Relaxed structures from a DFT study of the reaction La-O + H2O → La-OH + H-O of one molecule with one La-O bond in amorphous LaAlO3

They can include metastable forms, forms that only their symmetry keeps from distorting, and reference structures, such as a clean host or a free molecule. Many lattices were held, and may come from another functional. Learned potentials proposed many of the starting structures, and made any amorphous part.

A cell of the film after the gas was taken out (21 Al, 21 La and 63 O atoms), relaxed in r2SCAN+rVV10:
105
Lattice="11.4109 -0.0648 0.4733 -0.0711 11.2932 -0.0575 0.4808 -0.0543 11.5943" pbc="T T T"
O 3.294 9.054 0.097
La 0.858 8.692 0.478
O 9.383 2.589 0.919
La 4.569 11.257 1.027
Al 1.22 2.436 1.078
La 8.229 9.425 1.292
O 4.894 2.61 1.382
La 8.255 4.666 1.367
O 5.914 8.887 1.447
Al 0.538 5.629 1.529
Al 9.82 1.043 1.623
O 2.423 1.258 1.729
O 1.214 4.037 1.848
O 1.65 6.928 2.037
La 3.528 4.659 2.307
O 0.628 10.165 2.28
O 11.354 1.496 2.536
O 4.942 6.524 2.481
O 8.84 0.119 2.782
Al 1.264 0.46 2.786
O 10.18 8.195 2.823
Al 5.772 2.525 2.878
O 10.458 5.36 2.916
O 7.215 3.451 2.99
O 7.893 6.473 3.105
Al 5.3 8.149 3.295
O 5.459 0.902 3.52
Al 9.546 6.722 3.526
Al 2.32 7.505 3.591
O 3.59 8.739 3.637
O 6.496 9.516 3.831
O 4.752 3.544 3.942
Al 11.128 9.175 3.951
O 2.723 5.974 4.309
O 0.948 8.36 4.405
Al 9.15 0.131 4.506
O 1.748 0.341 4.452
La 10.916 3.472 4.623
La 6.382 5.151 4.604
Al 6.105 11.048 4.567
O 1.85 3.304 4.916
O 5.668 7.41 5.02
O 9.923 9.946 4.956
O 10.076 1.452 5.118
La 3.723 1.938 5.341
O 9.622 6.866 5.297
O 7.667 0.16 5.458
O 8.697 4.168 5.47
Al 2.282 4.91 5.597
La 7.732 8.529 5.612
La 2.679 9.832 5.832
O 4.961 10.922 5.938
O 0.657 5.341 6.099
Al 8.881 5.627 6.356
O 5.767 2.991 6.602
O 3.573 4.778 6.791
O 7.325 6.288 6.762
La 11.65 0.782 6.923
O 2.576 0.83 6.999
O 0.43 9.895 7.034
La 11.243 7.635 7.057
O 2.44 7.882 7.058
La 8.009 2.155 7.164
O 10.526 2.884 7.325
O 6.637 9.224 7.538
La 4.954 7.132 7.631
Al 5.517 10.602 7.616
Al 4.792 3.895 7.731
Al 11.191 4.418 7.822
O 9.822 5.541 7.814
O 9.181 8.407 8.214
O 4.202 9.734 8.416
O 6.443 0.545 8.524
O 5.526 5.142 8.705
O 0.584 4.142 8.828
Al 2.045 7.999 8.765
O 0.493 7.184 8.94
O 3.965 3.033 9.038
Al 7.636 8.766 8.957
O 9.095 0.726 9.064
O 11.733 0.835 9.325
La 2.536 1.194 9.316
O 7.876 3.228 9.269
La 7.897 5.556 9.351
O 3.373 7.148 9.545
O 6.577 7.548 9.63
La 10.536 10.088 9.699
O 1.861 9.492 9.777
Al 7.576 0.283 9.884
La 2.512 4.862 9.916
Al 3.63 9.748 10.101
La 10.373 2.526 10.194
O 7.963 9.894 10.258
O 4.055 0.099 10.674
La 5.828 3.105 10.765
Al 10.942 6.613 10.827
O 9.754 5.358 10.856
O 1.587 2.631 10.978
O 6.84 0.881 11.353
O 6.964 5.067 11.519
O 0.829 6.152 11.481
O 10.438 8.189 11.486
O 4.075 4.941 11.608
La 5.327 7.064 11.672
O 10.336 11.041 11.911

A cell of the film with the gas or its products, at a minimum along the reaction's path (21 Al, 2 H, 21 La and 64 O atoms), relaxed in r2SCAN+rVV10:
108
Lattice="11.3085 -0.0974 0.2055 -0.0969 11.4172 0.0077 0.2044 0.0072 11.6078" pbc="T T T"
O 10.923 3.246 0.394
La 3.531 5.906 0.444
Al 9.336 4.24 0.534
O 0.946 5.916 0.572
Al 1.22 10.422 0.715
O 2.34 3.702 0.794
O 8.239 5.796 0.779
O 0.791 0.702 0.991
O 5.209 3.875 1.001
O 6.333 10.043 1.002
O 3.696 1.266 1.16
O 8.135 3.065 1.192
Al 3.819 2.969 1.42
Al 0.561 4.36 1.357
O 0.108 9.251 1.621
O 5.245 7.018 1.719
La 10.131 7.146 1.841
O 8.739 11.336 2.016
O 10.186 4.796 2.147
Al 7.652 9.98 2.206
O 8.147 8.29 2.284
La 6.837 4.973 2.404
La 4.567 10.576 2.45
O 2.13 10.434 2.467
La 1.558 1.406 2.905
O 0.99 3.956 3.032
O 5.887 1.388 3.053
O 3.214 5.9 3.139
La 8.095 1.697 3.172
O 3.608 3.14 3.206
Al 0.658 9.77 3.188
Al 4.576 6.995 3.367
Al 2.51 4.464 3.764
O 3.937 8.571 3.85
O 6.868 10.159 3.839
Al 4.693 2.049 4.095
O 11.263 11.074 4.125
O 8.101 3.962 4.233
O 5.97 6.323 4.24
O 9.819 6.807 4.25
O 3.602 0.672 4.256
O 0.863 8.411 4.328
La 7.668 7.905 4.743
La 10.359 4.487 4.857
Al 2.539 8.52 4.942
O 0.248 2.167 5.122
O 8.98 0.993 5.294
Al 10.659 0.547 5.42
O 2.058 4.157 5.404
O 5.26 2.735 5.545
Al 10.788 7.614 5.492
Al 3.329 0.1 5.87
O 2.49 9.981 5.907
O 2.963 7.355 6.143
O 9.698 8.877 6.055
La 6.998 11.221 6.149
H 4.389 3.627 6.19
Al 1.459 2.735 6.281
La 7.069 4.188 6.37
O 11.216 6.274 6.532
O 2.511 1.383 6.748
O 7.936 6.373 6.738
O 6.652 8.838 6.815
O 4.711 11.266 6.819
O 10.892 -0.075 7.034
O 9.259 3.928 7.042
O 3.986 4.145 7.019
La 2.054 5.672 7.382
La 4.324 8.814 7.399
Al 9.811 9.896 7.477
O 7.01 1.732 7.578
H 4.752 4.268 7.645
O 0.877 3.502 7.713
Al 7.041 7.41 7.834
O 8.375 10.755 7.998
La 4.74 1.865 8.145
O 5.411 6.722 8.057
La 9.407 1.842 8.194
La 9.731 5.839 8.645
La 1.202 11.207 8.595
O 5.916 4.038 8.706
O 10.768 9.188 8.725
O 2.867 9.656 8.883
Al 5.093 5.513 9.284
O 0.693 5.825 9.323
O 8.018 7.477 9.272
O 3.411 5.083 9.601
O 11.202 1.365 9.661
O 2.845 1.418 9.819
La 1.371 3.337 10.002
O 5.239 8.987 10.087
La 7.054 10.745 10.088
O 8.322 1.322 10.293
O 9.157 4.206 10.308
O 5.414 1.029 10.361
Al 3.521 9.133 10.408
Al 10.469 9.146 10.45
Al 1.02 6.863 10.693
La 6.981 3.182 10.775
O 5.79 5.894 10.813
O 0.472 10.321 10.774
O 2.561 7.74 10.88
O 10.754 7.538 11.044
O 8.988 9.86 11.029
Al 3.826 0.71 11.096
La 7.09 7.672 11.529
O 3.16 10.461 11.544
La 10.208 0.724 11.698

A cell of the film with the gas or its products, at a minimum along the reaction's path (21 Al, 2 H, 21 La and 64 O atoms), relaxed in r2SCAN+rVV10:
108
Lattice="11.3085 -0.0974 0.2055 -0.0969 11.4172 0.0077 0.2044 0.0072 11.6078" pbc="T T T"
O 10.965 3.217 0.484
Al 9.374 4.208 0.572
O 0.944 5.915 0.585
La 3.5 5.909 0.572
O 8.189 5.765 0.737
Al 1.2 10.42 0.738
O 2.384 3.719 0.882
O 0.777 0.693 1.019
O 5.233 3.929 1.036
O 6.303 10.031 0.962
O 3.599 1.279 1.152
O 8.171 3.05 1.252
Al 0.589 4.376 1.412
Al 3.888 2.955 1.486
O 0.088 9.241 1.648
O 5.137 7.172 1.675
La 10.07 7.175 1.813
O 8.695 11.331 2.036
O 10.192 4.839 2.159
Al 7.595 9.979 2.196
O 8.078 8.284 2.312
La 6.883 4.988 2.436
La 4.528 10.59 2.404
O 2.094 10.452 2.486
O 5.747 1.427 2.757
La 1.562 1.421 2.916
O 1.023 4.028 3.111
La 7.94 1.642 3.221
O 3.24 5.918 3.199
Al 0.623 9.792 3.212
O 3.678 3.152 3.288
Al 4.53 7.113 3.334
Al 2.572 4.463 3.841
O 6.807 10.254 3.822
O 3.88 8.647 3.886
Al 4.767 1.975 4.075
O 11.215 11.104 4.124
O 8.102 3.97 4.203
O 5.921 6.435 4.179
O 9.816 6.847 4.239
O 3.627 0.653 4.298
O 0.856 8.468 4.383
La 10.309 4.509 4.835
La 7.671 7.962 4.788
Al 2.517 8.609 5.018
O 0.236 2.189 5.105
O 8.934 1.046 5.344
H 5.097 5.588 5.29
Al 10.616 0.585 5.42
O 5.747 2.228 5.445
O 2.204 4.089 5.499
Al 10.787 7.621 5.502
Al 3.357 0.164 5.946
O 2.472 10.062 5.995
O 4.794 5.111 6.126
O 9.687 8.87 6.078
O 2.946 7.439 6.212
La 6.902 11.348 6.232
Al 1.412 2.728 6.3
La 7.098 3.952 6.433
O 11.224 6.264 6.519
O 7.854 6.31 6.682
O 2.522 1.453 6.789
H 4.978 5.835 6.81
O 6.633 8.819 6.851
O 10.875 -0.05 7.031
O 4.655 11.326 7.013
O 9.322 3.91 7.079
La 2.092 5.648 7.326
La 4.314 8.899 7.475
Al 9.788 9.92 7.476
O 0.791 3.499 7.712
O 7.012 1.71 7.802
Al 7.004 7.34 7.812
O 5.324 6.698 8.048
O 8.361 10.775 8.014
La 4.679 2.102 8.223
La 9.445 1.836 8.261
La 9.742 5.774 8.632
La 1.203 11.18 8.592
O 10.741 9.211 8.726
O 6.149 4.044 8.753
O 2.756 9.558 8.937
O 3.502 4.535 9.065
Al 5.072 5.357 9.18
O 0.803 5.801 9.324
O 7.956 7.337 9.268
O 11.209 1.34 9.705
O 2.817 1.386 9.799
La 1.328 3.305 9.992
O 5.212 9.038 10.036
La 7.023 10.806 10.072
O 9.267 4.154 10.338
O 5.378 1.118 10.391
O 8.348 1.305 10.382
Al 3.501 9.105 10.434
Al 10.443 9.137 10.447
O 5.508 5.956 10.742
Al 1.026 6.852 10.698
La 7.027 3.151 10.825
O 0.444 10.303 10.804
O 2.604 7.663 10.884
O 10.763 7.52 11.017
O 8.933 9.792 11.023
Al 3.79 0.72 11.096
La 6.993 7.668 11.472
O 3.148 10.448 11.559
La 10.2 0.702 11.767

A cell of the film with the gas or its products, at a minimum along the reaction's path (21 Al, 2 H, 21 La and 64 O atoms), relaxed in r2SCAN+rVV10:
108
Lattice="11.3085 -0.0974 0.2055 -0.0969 11.4172 0.0077 0.2044 0.0072 11.6078" pbc="T T T"
O 10.933 3.245 0.457
Al 9.347 4.239 0.553
O 0.93 5.919 0.581
La 3.497 5.947 0.55
Al 1.176 10.421 0.733
O 8.266 5.815 0.765
O 2.35 3.738 0.877
O 5.192 3.918 0.941
O 0.736 0.689 1.03
O 6.346 9.969 0.968
O 3.507 1.285 1.135
O 8.12 3.091 1.206
Al 3.856 2.956 1.422
Al 0.581 4.374 1.417
O 0.067 9.267 1.652
O 5.258 7.053 1.776
La 10.121 7.16 1.862
O 8.798 -0.055 2.03
O 10.206 4.807 2.185
Al 7.631 9.995 2.219
O 8.142 8.308 2.339
La 4.535 10.512 2.344
La 6.834 5.022 2.372
O 5.747 1.305 2.505
O 2.106 10.424 2.471
La 1.584 1.405 2.896
O 1.045 4 3.115
La 7.915 1.694 3.199
O 3.745 3.13 3.238
O 3.252 5.895 3.177
Al 0.635 9.786 3.217
Al 4.602 7.001 3.425
Al 2.611 4.429 3.789
O 6.823 10.243 3.831
Al 4.869 1.889 3.883
O 3.94 8.568 3.88
O 3.696 0.634 4.233
O 8.13 4.04 4.152
O 11.281 11.109 4.154
O 5.983 6.295 4.277
O 9.815 6.815 4.272
O 0.854 8.415 4.339
La 10.313 4.489 4.822
La 7.668 7.921 4.786
O 6.123 2.127 5.022
Al 2.53 8.513 4.951
O 0.285 2.221 5.127
O 8.987 1.069 5.297
Al 10.659 0.613 5.419
O 2.366 4.074 5.478
Al 10.797 7.601 5.516
Al 3.353 0.09 5.843
O 2.489 9.987 5.891
O 9.7 8.863 6.078
La 6.95 11.342 6.122
H 3.833 3.962 6.169
La 7.006 4.088 6.216
O 2.939 7.347 6.158
Al 1.509 2.723 6.28
O 11.241 6.251 6.543
O 2.527 1.358 6.727
O 7.869 6.33 6.727
O 4.55 3.862 6.841
O 6.64 8.841 6.82
O 4.689 11.281 6.866
O 10.869 -0.039 7.027
O 9.229 3.912 7.039
La 2.088 5.677 7.441
La 4.312 8.857 7.397
Al 9.777 9.933 7.463
O 6.925 1.814 7.726
O 0.984 3.52 7.711
Al 6.988 7.382 7.819
H 5.33 4.16 8.013
O 8.348 10.815 7.974
O 5.324 6.77 8.063
La 4.649 1.84 8.195
La 9.364 1.857 8.217
La 9.669 5.793 8.604
La 1.153 11.218 8.592
O 10.724 9.236 8.728
O 5.932 4.185 8.832
O 2.785 9.638 8.868
Al 4.992 5.634 9.337
O 0.66 5.822 9.319
O 7.965 7.43 9.262
O 3.356 5.036 9.539
O 11.169 1.403 9.674
O 2.79 1.407 9.818
La 1.328 3.348 10.04
O 5.19 9.063 10.028
La 7.018 10.733 10.05
O 8.301 1.281 10.34
O 9.168 4.159 10.32
O 5.364 1.029 10.422
Al 3.472 9.134 10.381
Al 10.441 9.152 10.451
Al 0.995 6.857 10.692
La 6.989 3.082 10.825
O 0.433 10.334 10.79
O 5.634 6.083 10.855
O 2.551 7.717 10.863
O 8.944 9.833 11.023
Al 3.756 0.702 11.102
O 10.749 7.556 11.059
La 7.106 7.708 11.535
O 3.115 10.442 11.546
La 10.174 0.716 11.739

A cell of the film after the reaction (21 Al, 2 H, 21 La and 64 O atoms), relaxed in r2SCAN+rVV10:
108
Lattice="11.3085 -0.0974 0.2055 -0.0969 11.4172 0.0077 0.2044 0.0072 11.6078" pbc="T T T"
O 10.875 3.299 0.377
Al 9.274 4.257 0.49
La 3.496 5.922 0.564
O 0.914 5.95 0.62
O 8.206 5.829 0.745
Al 1.159 10.414 0.73
O 2.287 3.719 0.853
O 0.728 0.691 1.015
O 5.127 3.943 0.991
O 6.302 9.963 0.965
O 3.498 1.275 1.105
O 8.103 3.087 1.229
Al 3.784 2.953 1.42
Al 0.513 4.384 1.386
O 0.053 9.26 1.65
O 5.253 7.021 1.792
La 10.083 7.162 1.842
O 8.75 -0.033 2.021
O 10.138 4.821 2.143
Al 7.59 10.009 2.212
La 6.835 5.038 2.415
O 8.116 8.328 2.359
La 4.515 10.52 2.364
O 5.737 1.377 2.491
O 2.081 10.437 2.476
La 1.552 1.397 2.908
O 0.978 4.003 3.083
La 7.898 1.702 3.247
O 3.652 3.106 3.231
O 3.238 5.883 3.191
Al 0.612 9.784 3.217
Al 4.584 6.994 3.442
Al 2.538 4.431 3.771
O 6.773 10.286 3.821
Al 4.836 1.919 3.876
O 3.919 8.567 3.876
O 11.235 11.105 4.142
O 3.709 0.627 4.247
O 8.099 4.054 4.184
O 5.976 6.317 4.306
O 9.814 6.834 4.259
O 0.852 8.436 4.356
La 10.276 4.506 4.845
La 7.666 7.969 4.793
Al 2.524 8.536 4.971
O 0.238 2.216 5.106
O 6.045 2.199 5.051
O 8.947 1.057 5.318
Al 10.621 0.608 5.419
O 2.284 4.08 5.451
Al 10.795 7.61 5.515
Al 3.362 0.129 5.88
O 2.506 10.015 5.908
H 3.954 3.94 6.082
O 9.694 8.877 6.065
La 6.979 -0.022 6.156
O 2.928 7.362 6.174
Al 1.45 2.733 6.266
La 6.928 4.188 6.271
O 11.241 6.261 6.545
O 2.513 1.41 6.72
O 7.903 6.384 6.711
O 4.52 4.051 6.871
O 6.628 8.869 6.852
O 10.863 -0.033 7.022
O 4.651 11.345 6.961
O 9.207 3.958 7.058
La 2.23 5.599 7.421
La 4.302 8.868 7.423
Al 9.758 9.953 7.448
O 6.877 1.834 7.739
O 0.925 3.53 7.698
Al 6.984 7.389 7.817
O 5.33 6.718 8.023
O 8.334 10.841 7.961
La 4.627 2.051 8.207
La 9.32 1.912 8.253
La 9.759 5.841 8.56
La 1.149 11.197 8.57
O 10.687 9.227 8.71
O 2.706 9.551 8.868
O 6.437 4.306 8.967
H 7.323 4.592 9.3
Al 5.101 5.495 9.254
O 0.794 5.768 9.33
O 7.955 7.409 9.265
O 3.58 4.623 9.431
O 11.147 1.379 9.665
O 2.786 1.348 9.787
La 1.341 3.293 10.02
O 5.156 9.082 9.97
La 7.004 10.674 9.995
O 9.018 4.17 10.263
O 5.354 0.986 10.423
O 8.287 1.212 10.367
Al 3.447 9.098 10.369
Al 10.423 9.122 10.432
Al 1.006 6.834 10.699
O 5.506 6.169 10.79
O 2.579 7.653 10.846
O 0.41 10.307 10.788
La 6.875 2.84 11.036
O 10.746 7.509 10.998
O 8.922 9.783 11.026
Al 3.742 0.655 11.08
La 7.055 7.688 11.525
O 3.092 10.403 11.541
La 10.165 0.665 11.733

A cell of the film after the gas was taken out (21 Al, 21 La and 63 O atoms), relaxed in r2SCAN+rVV10:
105
Lattice="11.3085 -0.0974 0.2055 -0.0969 11.4172 0.0077 0.2044 0.0072 11.6078" pbc="T T T"
O 10.972 3.229 0.441
Al 9.368 4.21 0.527
O 0.954 5.938 0.61
La 3.518 5.933 0.594
O 8.182 5.744 0.696
Al 1.222 10.43 0.704
O 2.379 3.717 0.828
O 0.794 0.699 0.997
O 5.254 3.894 1.021
O 6.248 10.036 0.998
O 3.756 1.271 1.172
O 8.191 3.014 1.198
Al 0.576 4.381 1.393
Al 3.868 2.978 1.452
O 0.16 9.229 1.627
O 5.277 6.965 1.753
La 10.102 7.166 1.81
O 8.702 11.303 1.955
O 10.168 4.822 2.128
Al 7.612 9.952 2.149
O 8.105 8.263 2.252
La 6.894 4.958 2.429
O 2.168 10.466 2.48
La 4.598 10.662 2.557
La 1.576 1.438 2.898
O 1.014 4.045 3.094
La 8.127 1.653 3.196
O 3.644 3.182 3.228
O 3.245 5.935 3.221
Al 0.696 9.783 3.187
O 5.914 1.485 3.381
Al 4.633 7.003 3.422
Al 2.554 4.481 3.833
O 6.857 10.179 3.799
O 3.99 8.591 3.861
O 11.279 11.089 4.104
O 8.092 3.933 4.24
O 9.833 6.838 4.226
Al 4.643 2.185 4.323
O 6.025 6.325 4.28
O 0.896 8.429 4.331
O 3.55 0.78 4.354
La 7.699 7.957 4.752
La 10.292 4.505 4.89
Al 2.573 8.533 4.938
O 0.261 2.183 5.089
O 9.002 0.977 5.303
Al 10.684 0.548 5.414
O 2.247 4.091 5.502
Al 10.81 7.632 5.474
O 5.027 2.934 5.812
Al 3.303 0.14 5.95
O 2.524 9.991 5.907
O 9.726 8.903 6.032
O 2.993 7.353 6.124
La 6.947 11.274 6.17
Al 1.428 2.724 6.298
La 6.959 4.259 6.363
O 11.227 6.281 6.511
O 7.988 6.407 6.691
O 2.436 1.381 6.848
O 6.655 8.84 6.844
O 4.678 11.322 6.901
O 10.917 -0.065 7.03
O 9.225 3.96 7.031
La 2.055 5.668 7.332
La 4.332 8.832 7.405
O 7.01 1.746 7.509
Al 9.808 9.922 7.457
O 0.745 3.546 7.657
Al 7.025 7.363 7.8
O 5.397 6.613 7.906
O 8.373 10.779 7.98
La 4.691 2.116 8.123
La 9.382 1.869 8.157
La 9.737 5.783 8.626
La 1.203 11.18 8.621
O 6.175 4.026 8.723
O 10.725 9.188 8.72
O 3.513 4.509 8.934
O 2.774 9.518 8.869
Al 5.073 5.351 9.091
O 0.814 5.799 9.345
O 7.949 7.337 9.278
O 11.196 1.363 9.649
O 2.826 1.399 9.833
La 1.337 3.292 9.946
O 5.223 9.013 10.001
La 7.02 10.77 10.052
O 8.331 1.309 10.278
O 9.261 4.154 10.299
O 5.426 1.094 10.357
Al 3.51 9.108 10.388
Al 10.425 9.129 10.441
O 5.445 5.958 10.679
Al 1.039 6.86 10.71
La 7.016 3.151 10.791
O 0.413 10.316 10.793
O 2.617 7.674 10.885
O 10.77 7.521 11.018
O 8.907 9.771 11.014
Al 3.848 0.721 11.09
La 7.003 7.622 11.466
O 3.136 10.462 11.496
La 10.204 0.739 11.694

A cell of the film with the gas or its products, at a minimum along the reaction's path (21 Al, 2 H, 21 La and 64 O atoms), relaxed in r2SCAN+rVV10:
108
Lattice="11.4109 -0.0648 0.4733 -0.0711 11.2932 -0.0575 0.4808 -0.0543 11.5943" pbc="T T T"
La 0.855 8.683 0.425
O 6.081 9.225 0.823
La 4.617 11.172 0.903
O 9.408 2.618 1.01
Al 1.252 2.402 1.07
La 8.277 9.473 1.067
O 4.848 2.695 1.33
La 8.2 4.639 1.407
Al 0.522 5.572 1.49
Al 9.871 1.036 1.609
O 2.416 1.158 1.637
O 1.255 4.006 1.849
O 1.557 6.911 2.034
La 3.571 4.711 2.225
O 0.571 10.106 2.283
O 4.889 6.686 2.391
O 11.386 1.476 2.55
O 8.848 0.067 2.68
Al 1.287 0.388 2.747
Al 5.695 2.468 2.819
O 10.074 8.125 2.796
O 10.424 5.294 2.854
O 7.159 3.36 3.003
O 7.842 6.349 3.298
O 5.39 0.826 3.413
Al 9.531 6.635 3.531
Al 2.126 7.403 3.637
Al 5.008 7.938 3.626
O 6.184 9.318 3.716
O 3.39 8.621 3.798
O 4.679 3.482 3.901
Al 11.04 9.097 3.908
O 2.657 5.862 4.247
Al 9.088 0.101 4.405
O 1.806 0.306 4.406
O 0.788 8.268 4.416
Al 5.992 10.917 4.433
La 10.906 3.399 4.549
La 6.402 4.872 4.766
O 9.831 9.885 4.896
O 10.033 1.402 5.03
O 1.776 3.177 5
O 5.509 7.216 5.173
O 7.574 -0.006 5.261
La 3.729 1.865 5.313
O 9.663 6.803 5.296
La 7.645 8.335 5.4
O 8.7 4.107 5.466
Al 2.265 4.814 5.573
La 2.623 9.79 5.881
O 4.934 10.86 5.874
O 0.658 5.32 6.053
La 0.327 0.929 6.382
Al 8.923 5.57 6.35
H 9.607 10.311 6.415
O 5.828 3.048 6.537
O 3.579 4.703 6.737
O 7.369 6.243 6.733
O 2.64 0.801 7.008
O 2.446 7.796 7.049
O 0.47 9.871 6.957
La 11.234 7.562 7.092
La 8.108 2.172 7.205
O 10.539 2.861 7.232
O 9.346 10.843 7.229
H 8.376 10.749 7.292
O 6.779 9.211 7.39
Al 5.586 10.542 7.517
La 4.952 7.134 7.619
Al 4.819 3.885 7.705
Al 11.234 4.36 7.773
O 9.844 5.444 7.815
O 9.238 8.174 8.314
O 4.304 9.638 8.335
O 6.607 0.458 8.387
O 0.358 0.938 8.75
O 0.696 4.074 8.733
O 5.472 5.169 8.697
Al 2.046 7.963 8.743
O 0.568 7.047 8.926
Al 7.693 8.745 8.876
O 4.007 3.011 9.008
O 7.717 3.354 9.128
La 2.558 1.197 9.313
La 7.931 5.614 9.341
O 9.099 1.033 9.373
O 3.407 7.23 9.579
O 6.569 7.597 9.554
La 10.551 10.192 9.581
O 1.871 9.491 9.681
La 2.552 4.907 9.85
Al 7.589 0.345 9.89
Al 3.65 9.673 10.009
O 8.081 9.963 10.071
La 10.512 2.583 10.309
O 4.118 0.03 10.513
La 5.817 3.185 10.726
Al 10.966 6.569 10.803
O 9.786 5.3 10.874
O 1.551 2.627 10.976
O 6.78 0.949 11.292
O 0.855 6.096 11.444
O 10.515 8.181 11.405
O 4.08 4.987 11.549
O 6.979 5.145 11.525
La 5.367 7.183 11.613
O 3.724 9.019 11.671
O 10.466 11.106 11.84

A cell of the film with the gas or its products, at a minimum along the reaction's path (21 Al, 2 H, 21 La and 64 O atoms), relaxed in r2SCAN+rVV10:
108
Lattice="11.4109 -0.0648 0.4733 -0.0711 11.2932 -0.0575 0.4808 -0.0543 11.5943" pbc="T T T"
La 0.711 8.741 0.386
O 6.015 9.17 0.863
La 4.525 11.103 0.964
Al 1.249 2.409 1.072
O 9.422 2.56 1.052
La 8.232 9.419 1.106
O 4.827 2.733 1.359
La 8.177 4.611 1.397
Al 0.523 5.599 1.458
Al 9.895 0.965 1.627
O 2.428 1.187 1.654
O 1.224 4.019 1.85
O 1.534 6.943 2.008
La 3.563 4.707 2.226
O 0.611 10.107 2.291
O 4.883 6.67 2.404
O 11.403 1.464 2.55
O 8.886 0.012 2.73
Al 1.304 0.4 2.757
Al 5.689 2.47 2.828
O 10.404 5.336 2.796
O 10.06 8.168 2.799
O 7.157 3.356 3.01
O 7.826 6.351 3.224
O 5.405 0.833 3.439
Al 9.5 6.661 3.496
Al 2.133 7.403 3.607
Al 5.051 7.937 3.624
O 6.215 9.328 3.738
O 3.416 8.611 3.785
O 4.675 3.494 3.912
Al 11.062 9.108 3.906
O 2.601 5.848 4.246
O 1.846 0.296 4.404
La 10.854 3.447 4.439
O 0.803 8.264 4.409
Al 9.154 0.091 4.46
Al 6.034 10.931 4.45
La 6.409 4.887 4.757
O 10.072 1.458 4.989
O 1.718 3.134 5.033
O 9.928 9.902 4.971
O 5.523 7.224 5.181
O 7.623 -0.037 5.288
O 9.641 6.8 5.268
La 3.775 1.891 5.354
O 8.717 4.125 5.426
La 7.695 8.405 5.488
Al 2.213 4.78 5.564
La 2.667 9.832 5.792
O 4.957 10.9 5.886
O 0.585 5.274 6.016
Al 8.905 5.568 6.339
La 0.341 1.159 6.376
O 5.779 3.034 6.523
H 11.024 9.95 6.504
O 3.52 4.674 6.737
O 7.356 6.232 6.743
O 0.332 9.959 6.706
H 9.243 10.608 6.779
O 2.647 0.766 7.013
O 2.306 7.892 7.026
La 11.233 7.477 7.055
La 8.087 2.029 7.265
O 10.387 2.893 7.406
O 6.659 9.186 7.4
O 9.528 0.022 7.457
La 4.945 7.166 7.604
Al 5.544 10.565 7.56
Al 4.798 3.887 7.7
Al 11.172 4.383 7.797
O 9.824 5.525 7.82
O 9.199 8.372 8.069
O 4.237 9.662 8.34
O 6.514 0.463 8.509
O 0.738 4.097 8.686
O 5.407 5.197 8.683
Al 1.987 7.955 8.738
Al 7.669 8.767 8.827
O 0.498 7.05 8.903
O 3.999 2.998 9.005
O 7.591 3.317 9.136
O 11.751 0.908 9.219
La 2.549 1.188 9.313
La 7.861 5.545 9.327
O 3.37 7.226 9.518
O 6.598 7.574 9.535
La 10.41 10.329 9.543
O 1.795 9.491 9.638
O 9.041 1.068 9.737
La 2.575 4.91 9.826
Al 7.506 0.309 9.998
Al 3.577 9.659 10.008
O 8.024 9.925 10.094
La 10.542 2.649 10.355
O 4.028 0.004 10.568
La 5.775 3.128 10.746
O 9.79 5.194 10.822
Al 10.923 6.513 10.787
O 1.55 2.637 10.977
O 6.663 0.867 11.399
O 0.844 6.092 11.405
O 10.379 8.081 11.41
O 6.96 5.12 11.52
O 4.065 4.985 11.551
La 5.346 7.175 11.608
O 3.643 8.966 11.65
O 10.547 10.96 11.925

A cell of the film after the reaction (21 Al, 2 H, 21 La and 64 O atoms), relaxed in r2SCAN+rVV10:
108
Lattice="11.4109 -0.0648 0.4733 -0.0711 11.2932 -0.0575 0.4808 -0.0543 11.5943" pbc="T T T"
La 0.692 8.745 0.389
O 5.99 9.199 0.872
O 9.382 2.565 1.022
La 4.496 11.143 0.952
Al 1.225 2.427 1.086
La 8.191 9.412 1.149
O 4.817 2.741 1.35
La 8.171 4.627 1.404
Al 0.503 5.608 1.48
Al 9.854 0.983 1.629
O 2.402 1.207 1.68
O 1.225 4.036 1.859
O 1.505 6.966 2.022
La 3.561 4.716 2.227
O 0.581 10.119 2.29
O 4.894 6.675 2.379
O 11.369 1.477 2.545
O 8.825 0.036 2.72
Al 1.267 0.41 2.763
Al 5.673 2.477 2.825
O 10.392 5.317 2.821
O 10.093 8.145 2.79
O 7.141 3.367 3.004
O 7.825 6.38 3.236
O 5.373 0.836 3.423
Al 9.505 6.658 3.508
Al 2.127 7.427 3.606
Al 5.062 7.941 3.597
O 3.425 8.626 3.742
O 6.23 9.338 3.725
O 4.665 3.497 3.914
Al 11.046 9.117 3.918
O 2.621 5.88 4.234
Al 9.11 0.088 4.447
O 1.803 0.276 4.415
O 0.821 8.321 4.442
Al 6.02 10.944 4.434
La 10.863 3.431 4.504
La 6.402 4.884 4.767
O 9.848 9.876 4.932
O 10.069 1.421 4.979
O 1.741 3.174 5.022
O 5.515 7.236 5.166
O 7.585 0.027 5.288
O 9.656 6.807 5.277
La 3.742 1.905 5.362
O 8.7 4.128 5.424
La 7.687 8.407 5.485
Al 2.241 4.821 5.56
La 2.72 9.801 5.758
O 4.942 10.879 5.869
O 0.634 5.34 6.042
Al 8.914 5.568 6.338
La 0.292 1.02 6.366
O 5.788 3.015 6.526
O 3.568 4.694 6.709
O 7.367 6.246 6.732
H 9.484 10.515 6.696
O 2.635 0.743 7.013
O 2.395 7.845 7.016
La 11.209 7.543 7.071
O 0.573 9.91 7.134
La 8.102 2.003 7.247
O 10.464 2.892 7.263
O 9.554 -0.085 7.433
O 6.657 9.189 7.396
Al 5.538 10.564 7.544
La 4.943 7.144 7.598
Al 4.813 3.888 7.694
Al 11.213 4.376 7.765
O 9.846 5.504 7.807
H 1.172 10.034 7.904
O 9.187 8.326 8.142
O 4.247 9.664 8.349
O 6.485 0.485 8.478
O 0.733 4.047 8.677
O 5.461 5.178 8.672
Al 2.024 7.901 8.723
Al 7.638 8.764 8.835
O 0.524 7.014 8.899
O 3.989 3.029 9.001
O 7.66 3.327 9.122
O 11.711 0.905 9.244
La 2.507 1.257 9.301
La 7.884 5.564 9.318
O 3.382 7.169 9.529
O 6.573 7.569 9.537
O 1.803 9.47 9.588
La 10.32 10.33 9.6
O 8.999 1.057 9.667
La 2.534 4.902 9.859
Al 7.456 0.324 9.972
Al 3.56 9.712 9.997
O 7.95 9.938 10.095
La 10.486 2.661 10.334
O 3.967 0.057 10.564
La 5.781 3.169 10.736
O 9.794 5.205 10.827
Al 10.921 6.527 10.783
O 1.521 2.665 10.994
O 6.627 0.901 11.368
O 0.826 6.11 11.428
O 10.376 8.1 11.393
O 4.069 4.991 11.549
O 6.966 5.135 11.513
La 5.318 7.185 11.586
O 3.624 8.994 11.624
O 10.495 10.963 11.943
